Relaxed structures from a DFT study of Al substituting for Rh at the asymmetric 52.2° grain boundary (3 -4 0)/(2 -11 10) (Σ75) in CsCl-type RhAl

They can include metastable forms and reference structures, such as a clean host or a free molecule. Learned potentials proposed many of the starting structures, and made any amorphous part.

A form of the boundary (Al165Rh157), relaxed in r2SCAN:
322
Lattice="8.9356 0 -0.0002 -2.9785 14.8927 0.002 -3.5003 7.1335 32.9987" pbc="T T T"
Rh 0 0 0
Rh 5.958 0.004 0.003
Al -1.492 12.805 0.298
Al 1.485 12.804 0.296
Al 4.463 12.803 0.295
Rh -0.006 10.717 0.582
Rh 2.973 10.712 0.588
Rh 5.951 10.717 0.58
Al -1.494 8.63 0.885
Al 1.485 8.631 0.881
Al 4.463 8.627 0.885
Rh 5.958 6.547 1.202
Rh 0.002 6.56 1.195
Rh 2.979 6.554 1.201
Al 1.494 4.477 1.508
Al 4.472 4.476 1.514
Al 7.451 4.477 1.51
Rh 0.002 2.378 1.784
Rh 2.983 2.391 1.775
Rh 5.966 2.386 1.78
Al -1.492 15.186 2.089
Al 1.492 15.189 2.087
Al 4.475 15.185 2.088
Rh -0.006 13.103 2.361
Rh 2.977 13.102 2.365
Rh 5.949 13.099 2.37
Al -1.501 11.011 2.67
Al 1.475 11.016 2.667
Al 4.457 11.007 2.671
Rh -0.005 8.927 2.961
Rh 2.966 8.919 2.967
Rh 5.944 8.912 2.953
Al -1.48 6.841 3.323
Al 1.488 6.838 3.321
Al 4.457 6.841 3.33
Rh 0.007 4.773 3.572
Rh 2.981 4.771 3.586
Rh 5.966 4.77 3.587
Al 1.484 2.678 3.856
Al 4.487 2.68 3.855
Al 7.461 2.687 3.873
Rh -0.002 15.478 4.131
Rh 3.003 15.483 4.145
Rh -2.976 15.478 4.176
Al -1.518 13.391 4.474
Al 1.491 13.395 4.464
Al 4.474 13.385 4.481
Rh -0.02 11.321 4.718
Rh 2.953 11.306 4.721
Rh 5.932 11.278 4.722
Al -1.505 9.203 5.022
Al 1.466 9.21 5.046
Al 4.433 9.205 5.058
Rh 0.003 7.124 5.391
Rh 2.965 7.135 5.41
Rh 5.959 7.14 5.376
Al 4.474 5.073 5.721
Al 1.479 5.084 5.766
Al 7.494 5.077 5.762
Rh 2.984 2.949 5.862
Rh 0.022 2.976 5.923
Rh 5.995 2.984 5.916
Al 1.525 15.755 6.167
Al -1.54 15.742 6.325
Al 4.552 15.77 6.348
Rh -3 13.675 6.549
Rh -0.021 13.664 6.507
Rh 2.985 13.669 6.514
Al -1.513 11.622 6.825
Al 4.373 11.606 6.829
Al 1.427 11.63 6.871
Rh -0.048 9.494 7.052
Rh 2.89 9.491 7.107
Rh 5.932 9.501 7.067
Al -1.427 7.42 7.562
Al 4.441 7.397 7.57
Rh 2.999 5.301 7.786
Rh 5.971 5.363 7.772
Al 1.553 3.151 7.924
Al 4.457 3.234 7.902
Rh 0.07 5.32 7.97
Al 7.478 3.238 8.056
Al 1.54 7.438 8.088
Rh 0.075 15.939 8.171
Rh 2.982 16.022 8.205
Al 1.514 13.976 8.574
Al -1.347 13.709 8.725
Rh 5.768 11.99 8.856
Al 4.398 9.826 8.976
Al -1.544 10.142 9.02
Rh 2.839 11.967 9.015
Al 1.236 10.027 9.068
Al 4.455 14.185 9.058
Rh 6.05 7.701 9.558
Al -1.485 16.09 9.911
Rh 3.072 3.275 10.03
Al 4.629 5.388 10.042
Rh -3.841 16.66 10.011
Al 5.602 2.504 10.139
Al 0.56 3.927 10.225
Rh 7.09 4.619 10.284
Al -0.385 6.659 10.315
Rh 2.111 5.948 10.445
Al 3.717 7.913 10.806
Rh 1.223 8.551 10.991
Rh 0.241 11.268 11.122
Al -1.262 9.07 11.216
Rh 5.288 10.059 11.151
Al 2.779 10.656 11.192
Al -2.171 12.144 11.18
Rh 4.248 12.795 11.396
Al 1.768 13.386 11.37
Rh -0.704 14.198 11.483
Al -3.253 14.85 11.651
Rh 3.142 15.556 11.798
Al 0.694 16.315 11.812
Al -1.328 2.854 12.148
Rh -1.796 17.028 12.099
Rh 5.137 3.551 12.264
Al 2.655 4.246 12.306
Rh 0.167 4.915 12.502
Al 6.633 5.663 12.476
Rh 4.182 6.257 12.678
Al 1.728 6.923 12.778
Al 5.703 8.302 12.927
Rh -0.744 7.591 13.014
Rh 3.255 9.026 13.103
Al 0.751 9.725 13.139
Rh -1.715 10.431 13.278
Al 4.722 11.139 13.318
Rh 2.222 11.799 13.422
Al -0.245 12.501 13.398
Rh -2.729 13.199 13.572
Al 3.713 13.884 13.63
Rh 1.217 14.577 13.743
Al -1.244 15.263 13.828
Rh -3.736 15.985 13.991
Al 2.702 16.669 14.033
Rh 0.216 17.381 14.194
Al 0.702 3.202 14.336
Rh 7.157 3.884 14.437
Al 4.674 4.584 14.536
Rh 2.189 5.254 14.674
Al -0.27 5.938 14.812
Rh 6.175 6.645 14.865
Al 3.712 7.338 14.957
Rh 1.263 8.04 15.09
Al -1.243 8.737 15.164
Rh 5.214 9.429 15.249
Al 2.726 10.124 15.334
Rh 0.243 10.818 15.416
Al -2.243 11.518 15.5
Rh 4.205 12.208 15.585
Al 1.715 12.906 15.661
Rh -0.767 13.594 15.737
Al -3.238 14.291 15.85
Rh 3.214 14.984 15.937
Al 0.731 15.673 16.028
Rh -1.742 16.375 16.167
Al -4.229 17.069 16.266
Rh 2.224 17.769 16.357
Al 2.717 3.569 16.499
Rh 0.232 4.261 16.643
Al 6.685 4.962 16.734
Rh 4.199 5.655 16.833
Al 1.725 6.357 16.972
Rh -0.757 7.046 17.063
Al 5.694 7.74 17.15
Rh 3.224 8.437 17.262
Al 0.741 9.125 17.338
Rh -1.749 9.822 17.415
Al 4.699 10.512 17.5
Rh 2.213 11.212 17.584
Al -0.27 11.907 17.666
Rh -2.757 12.601 17.75
Al 3.699 13.294 17.836
Rh 1.193 13.991 17.91
Al -1.255 14.692 18.042
Rh -3.718 15.385 18.134
Al 2.726 16.092 18.188
Rh 0.268 16.776 18.326
Al -2.218 17.446 18.463
Rh -4.7 18.147 18.563
Al 1.754 18.828 18.664
Rh 2.241 4.649 18.805
Al -0.246 5.362 18.967
Rh 6.192 6.045 19.009
Al 3.7 6.767 19.171
Rh 1.24 7.454 19.256
Al -1.257 8.147 19.37
Rh 5.185 8.831 19.428
Al 2.701 9.53 19.601
Rh 0.234 10.232 19.578
Al -2.266 10.892 19.682
Rh 4.171 11.6 19.722
Al 1.706 12.305 19.861
Rh -0.799 13.004 19.896
Rh 3.2 14.439 19.986
Al -3.247 13.729 20.073
Al 0.728 15.107 20.221
Rh -1.725 15.773 20.322
Al -4.177 16.368 20.524
Rh 2.289 17.116 20.498
Al -0.199 17.785 20.694
Rh -2.68 18.479 20.736
Rh 4.252 5.003 20.901
Al 3.784 19.177 20.852
Al 1.763 5.716 21.188
Rh -0.686 6.474 21.202
Al 5.71 7.181 21.348
Rh 3.161 7.832 21.517
Al 0.688 8.644 21.63
Rh -1.791 9.236 21.604
Al 4.627 9.887 21.82
Al -0.322 11.374 21.808
Rh -2.832 11.972 21.849
Al 3.718 12.96 21.784
Rh 2.215 10.763 21.878
Rh 1.233 13.479 22.009
Al -1.261 14.117 22.194
Rh 0.345 16.083 22.555
Al 2.841 15.372 22.685
Rh -4.634 17.411 22.716
Al 1.897 18.104 22.774
Al -3.146 19.526 22.861
Rh 6.297 5.371 22.989
Al -2.172 16.642 22.958
Rh -0.616 18.756 22.97
Al 3.942 5.941 23.088
Rh -3.594 14.329 23.442
Al -1.998 7.845 23.942
Al 1.221 12.004 23.931
Rh -0.383 10.063 23.984
Al 4 11.888 23.979
Al -1.942 12.204 24.024
Rh -3.312 10.041 24.143
Al 3.803 8.322 24.275
Al 0.942 8.054 24.426
Rh -0.526 6.009 24.795
Rh 2.381 6.092 24.829
Al 0.916 14.593 24.911
Al -5.021 18.793 24.944
Rh 2.386 16.711 25.03
Al -2.001 18.797 25.098
Al 0.903 18.88 25.076
Rh -3.514 16.668 25.228
Rh -0.543 16.73 25.213
Al -1.984 14.633 25.429
Al 3.883 14.611 25.438
Rh -3.476 12.529 25.933
Rh -0.434 12.54 25.893
Rh 2.504 12.537 25.948
Al 1.029 10.401 26.128
Al -1.917 10.424 26.171
Al 3.969 10.408 26.175
Rh -0.528 8.361 26.485
Rh 2.478 8.366 26.493
Rh 5.456 8.355 26.451
Al -2.096 6.261 26.651
Al 3.997 6.288 26.674
Al 0.931 6.276 26.832
Rh -3.539 19.047 27.084
Rh -0.528 19.081 27.138
Rh 2.435 19.055 27.077
Al 0.978 16.946 27.233
Al -5.038 16.954 27.237
Al -2.017 16.958 27.279
Rh -3.503 14.891 27.624
Rh -0.508 14.896 27.59
Rh 2.453 14.907 27.609
Al -1.977 12.826 27.942
Al 0.99 12.82 27.954
Al 3.962 12.827 27.977
Rh -0.497 10.724 28.279
Rh 2.476 10.709 28.282
Rh -3.476 10.752 28.278
Al -2.018 8.645 28.518
Al 0.965 8.635 28.536
Al 3.974 8.64 28.525
Rh 5.432 6.552 28.823
Rh -0.547 6.547 28.854
Rh 2.458 6.552 28.869
Al -5.005 19.344 29.127
Al -2.031 19.351 29.145
Al 0.972 19.352 29.144
Rh -3.509 17.26 29.413
Rh -0.524 17.26 29.414
Rh 2.449 17.258 29.427
Al -2.001 15.19 29.67
Al 0.968 15.192 29.678
Al 3.936 15.19 29.676
Rh -3.488 13.119 30.047
Rh -0.51 13.112 30.032
Rh 2.461 13.104 30.038
Al -2.001 11.024 30.329
Al 0.981 11.015 30.332
Al 3.958 11.02 30.329
Rh -3.493 8.931 30.63
Rh -0.52 8.929 30.635
Rh 2.462 8.927 30.638
Al -2.019 6.846 30.912
Al 0.965 6.841 30.912
Al 3.948 6.844 30.911
Rh -3.51 19.645 31.22
Rh -0.527 19.639 31.225
Rh 2.454 19.652 31.216
Al -4.995 17.554 31.49
Al -2.016 17.554 31.486
Al 0.962 17.554 31.492
Rh -3.502 15.483 31.798
Rh -0.522 15.476 31.799
Rh 2.455 15.47 31.804
Al -2.007 13.403 32.115
Al 0.971 13.399 32.118
Al 3.95 13.4 32.115
Rh -3.494 11.313 32.419
Rh -0.516 11.318 32.412
Rh 2.463 11.314 32.417
Al -2.007 9.227 32.705
Al 0.971 9.226 32.704
Al 3.948 9.225 32.702
Rh -0.523 7.134 32.995

A form of the boundary (Al163Rh155), relaxed in r2SCAN:
318
Lattice="8.9356 0 -0.0018 -2.9785 14.8927 0.0099 0.7125 8.0129 32.6283" pbc="T T T"
Rh 0 0 0
Rh 2.971 0.024 0.003
Al -1.48 12.824 0.311
Al 1.496 12.826 0.316
Al 4.475 12.824 0.317
Rh 0.009 10.739 0.587
Rh 2.99 10.734 0.586
Rh 5.964 10.73 0.592
Al -1.488 8.638 0.883
Al 1.491 8.64 0.882
Al 4.475 8.635 0.885
Rh 2.973 6.55 1.181
Rh 5.95 6.544 1.186
Rh -0.007 6.552 1.179
Al 1.473 4.46 1.487
Al 4.457 4.452 1.49
Al 7.432 4.456 1.49
Rh -0.005 2.366 1.775
Rh 2.965 2.362 1.779
Rh 5.944 2.359 1.773
Al -1.485 15.177 2.135
Al 1.482 15.183 2.139
Al 4.478 15.179 2.139
Rh 0.007 13.118 2.394
Rh 2.991 13.112 2.397
Rh 5.97 13.107 2.4
Al -1.491 11.025 2.666
Al 1.515 11.029 2.662
Al 4.483 11.032 2.678
Rh 0.002 8.93 2.928
Rh 2.989 8.934 2.944
Rh 5.956 8.928 2.957
Al 1.485 6.839 3.279
Al 4.46 6.828 3.283
Al 7.419 6.835 3.278
Rh 5.933 4.737 3.545
Rh -0.022 4.765 3.534
Rh 2.95 4.751 3.535
Al 7.434 2.651 3.836
Al 1.469 2.656 3.86
Al 4.434 2.652 3.865
Rh -0.004 15.476 4.238
Rh 2.988 15.476 4.199
Rh 5.971 15.459 4.224
Al 1.508 13.42 4.537
Al -1.485 13.42 4.58
Al 4.519 13.416 4.577
Rh 0.021 11.297 4.67
Rh 3.02 11.331 4.738
Rh 5.97 11.319 4.746
Al 1.529 9.204 4.996
Al 4.464 9.198 5.039
Al 7.442 9.19 5.026
Rh -0.026 7.115 5.31
Rh 2.966 7.111 5.331
Rh 5.924 7.106 5.33
Al 4.37 5.058 5.643
Al 1.425 5.073 5.695
Al 7.433 5.087 5.662
Rh -0.045 2.947 5.868
Rh 2.902 2.945 5.918
Rh 5.928 2.948 5.867
Al 1.485 15.737 6.417
Al 4.538 15.763 6.383
Rh 0.045 13.638 6.605
Rh 3.023 13.699 6.611
Al -1.393 11.511 6.748
Al 1.495 11.562 6.726
Rh 6.033 13.655 6.788
Al -1.421 15.769 6.788
Al 4.527 11.563 6.946
Rh 0.052 9.399 6.974
Rh 5.977 9.441 7.024
Rh 3.005 9.463 7.048
Al 1.442 7.409 7.404
Al 7.443 7.296 7.534
Rh 5.778 5.418 7.661
Al 4.406 3.28 7.796
Al 7.37 3.558 7.817
Rh 2.833 5.428 7.841
Al 1.244 3.461 7.894
Al 4.389 7.569 7.928
Rh 3.122 16.069 8.4
Al 7.558 9.624 8.843
Al 2.753 10.902 8.945
Rh 0.156 11.654 8.855
Al 1.715 13.752 8.868
Al 6.606 12.339 9.053
Rh 4.207 13.023 9.119
Al 5.668 15.073 9.128
Rh -0.774 14.338 9.28
Al 0.829 16.285 9.649
Rh -1.649 16.94 9.85
Al 7.793 2.584 10.03
Rh 5.382 3.557 9.955
Al 2.872 4.148 10.012
Rh 0.357 4.781 9.954
Al 6.868 5.644 9.959
Rh 4.362 6.299 10.21
Al 1.877 6.89 10.18
Rh -0.623 7.7 10.333
Al 5.768 8.389 10.479
Rh 3.297 9.069 10.565
Al 0.812 9.815 10.649
Al 4.766 11.195 10.866
Rh 7.243 10.541 10.967
Rh 2.284 11.918 11.075
Al -0.202 12.63 11.14
Rh 6.226 13.288 11.332
Al 3.771 14.032 11.332
Rh 1.324 14.633 11.504
Al -1.144 15.295 11.61
Al 2.838 16.691 11.742
Rh 5.316 15.976 11.836
Rh 0.391 17.41 11.934
Al 0.861 3.228 11.963
Rh 7.333 3.933 12.088
Al 4.838 4.631 12.135
Rh 2.342 5.301 12.244
Al -0.129 5.999 12.219
Rh 6.323 6.696 12.396
Al 3.825 7.39 12.444
Rh 1.335 8.079 12.565
Al 7.81 8.762 12.665
Rh 5.304 9.487 12.804
Al 2.823 10.163 12.851
Rh 0.349 10.879 13.042
Al 6.767 11.597 13.176
Rh 4.287 12.261 13.266
Al 1.819 12.957 13.368
Rh -0.674 13.637 13.502
Al 5.797 14.32 13.628
Rh 3.308 15.032 13.694
Al 0.85 15.721 13.771
Rh -1.604 16.427 13.91
Al 4.827 17.13 13.978
Al 2.844 3.622 14.142
Rh 2.353 17.821 14.071
Rh 0.36 4.32 14.236
Al 6.81 5.019 14.313
Rh 4.324 5.711 14.407
Al 1.841 6.41 14.476
Rh 8.298 7.093 14.574
Al 5.813 7.792 14.661
Rh 3.333 8.487 14.769
Al 0.856 9.174 14.858
Rh 7.3 9.872 14.993
Al 4.81 10.571 15.098
Rh 2.339 11.26 15.216
Al -0.147 11.959 15.336
Rh 6.296 12.65 15.477
Al 3.814 13.347 15.557
Rh 1.337 14.041 15.666
Al -1.14 14.743 15.778
Rh 5.311 15.433 15.876
Al 2.834 16.124 15.959
Rh 0.363 16.821 16.065
Al -2.126 17.52 16.145
Rh 4.325 18.212 16.238
Al 4.821 4.017 16.312
Rh 2.338 4.714 16.395
Al 8.789 5.406 16.488
Rh 6.3 6.105 16.569
Al 3.829 6.802 16.674
Rh 1.352 7.493 16.758
Al 7.803 8.183 16.855
Rh 5.326 8.885 16.967
Al 2.849 9.579 17.076
Rh 0.367 10.276 17.156
Al 6.81 10.967 17.297
Rh 4.324 11.666 17.418
Al 1.853 12.355 17.535
Rh -0.637 13.054 17.64
Al 5.807 13.752 17.775
Rh 3.33 14.439 17.865
Al 0.85 15.134 17.972
Rh -1.635 15.833 18.059
Al 4.822 16.516 18.158
Rh 2.339 17.215 18.226
Al -0.147 17.907 18.321
Rh 6.303 18.606 18.398
Al 3.819 19.304 18.492
Rh 4.309 5.105 18.562
Al 1.836 5.796 18.655
Rh 8.267 6.499 18.723
Al 5.813 7.205 18.862
Rh 3.355 7.894 18.939
Al 0.866 8.606 19.006
Rh 7.337 9.289 19.131
Al 4.844 9.969 19.265
Rh 2.376 10.665 19.368
Al -0.104 11.329 19.457
Rh 6.314 12.047 19.591
Al 3.84 12.763 19.782
Rh 1.359 13.439 19.829
Al -1.147 14.164 19.968
Rh 5.328 14.847 20.069
Al 2.838 15.536 20.19
Rh 0.34 16.23 20.237
Al 6.792 16.927 20.414
Rh 4.321 17.625 20.39
Al 1.825 18.295 20.498
Rh -0.67 18.993 20.546
Rh 6.272 5.516 20.7
Al 5.802 19.699 20.67
Rh 1.347 6.95 20.798
Al 3.824 6.235 20.891
Al 7.807 7.631 21.023
Rh 5.339 8.293 21.129
Al 2.892 8.894 21.302
Rh 0.437 9.638 21.301
Al 6.865 10.296 21.493
Rh 4.379 11.008 21.558
Rh -0.58 12.385 21.667
Al 1.897 11.731 21.767
Al 5.851 13.111 21.985
Rh 3.366 13.857 22.069
Al 0.895 14.537 22.154
Rh 7.286 15.226 22.3
Rh 2.301 16.627 22.423
Al 4.785 16.036 22.453
Al 3.79 18.778 22.621
Al -1.13 20.342 22.603
Al -0.205 17.282 22.675
Rh 6.306 18.145 22.679
Rh 1.28 19.369 22.679
Rh 8.311 5.986 22.783
Al 5.834 6.641 22.984
Rh 7.437 8.588 23.354
Al 0.995 7.853 23.505
Rh 2.456 9.903 23.515
Al 0.057 10.587 23.58
Al 3.91 12.024 23.689
Al 4.948 9.174 23.765
Rh 6.507 11.272 23.778
Al -0.895 13.302 23.79
Rh 3.541 6.857 24.234
Al 2.274 15.357 24.706
Al 5.419 19.465 24.739
Rh 3.83 17.498 24.792
Al -0.708 19.368 24.817
Al 2.257 19.646 24.837
Rh 0.885 17.508 24.973
Al -0.78 15.63 25.099
Al 5.221 15.517 25.229
Rh 0.686 13.485 25.609
Rh 3.658 13.463 25.585
Al 2.136 11.363 25.688
Rh 6.611 13.527 25.659
Al 8.084 7.157 25.845
Rh 0.63 9.271 25.845
Al 5.168 11.364 25.907
Al 8.056 11.415 25.885
Rh 3.64 9.227 26.023
Rh 6.618 9.288 26.028
Al 2.125 7.163 26.25
Al 5.178 7.189 26.216
Rh 3.761 19.981 26.715
Rh 0.735 19.978 26.767
Rh 6.708 19.979 26.766
Al 5.238 17.853 26.939
Al -0.77 17.839 26.971
Al 2.293 17.868 26.99
Rh 0.739 15.82 27.303
Rh 3.697 15.815 27.303
Rh 6.688 15.811 27.323
Al -0.779 13.736 27.607
Al 2.198 13.728 27.594
Al 5.134 13.722 27.638
Rh 0.692 11.607 27.888
Rh 3.643 11.595 27.895
Rh 6.642 11.629 27.964
Al 2.144 9.51 28.056
Al 5.155 9.506 28.096
Al 8.148 9.506 28.053
Rh 6.667 7.45 28.396
Rh 0.692 7.467 28.41
Rh 3.675 7.45 28.434
Al -0.771 20.275 28.797
Al 2.229 20.274 28.768
Al 5.194 20.27 28.773
Rh 0.73 18.189 29.088
Rh 3.713 18.175 29.098
Rh 6.685 18.161 29.099
Al -0.756 16.091 29.355
Al 2.203 16.098 29.35
Al 5.178 16.087 29.354
Rh 0.707 13.998 29.676
Rh 3.673 13.992 29.689
Rh 6.661 13.996 29.705
Al 2.18 11.894 29.955
Al 5.148 11.897 29.971
Al 8.154 11.901 29.967
Rh 0.693 9.819 30.233
Rh 3.672 9.814 30.236
Rh 6.656 9.808 30.239
Al 2.185 7.747 30.494
Al 5.181 7.743 30.494
Al 8.148 7.749 30.498
Rh 0.719 20.567 30.86
Rh 3.698 20.564 30.855
Rh 6.668 20.56 30.858
Al -0.769 18.47 31.143
Al 2.206 18.474 31.143
Al 5.19 18.466 31.146
Rh 0.713 16.382 31.447
Rh 3.69 16.376 31.452
Rh 6.669 16.374 31.454
Al 2.188 14.291 31.749
Al 8.151 14.288 31.75
Al 5.172 14.286 31.751
Rh 0.699 12.196 32.041
Rh 3.673 12.192 32.047
Rh 6.654 12.187 32.046
Al 2.188 10.102 32.316
Al 5.167 10.1 32.318
Al 8.143 10.102 32.322
Rh 3.692 22.902 32.63
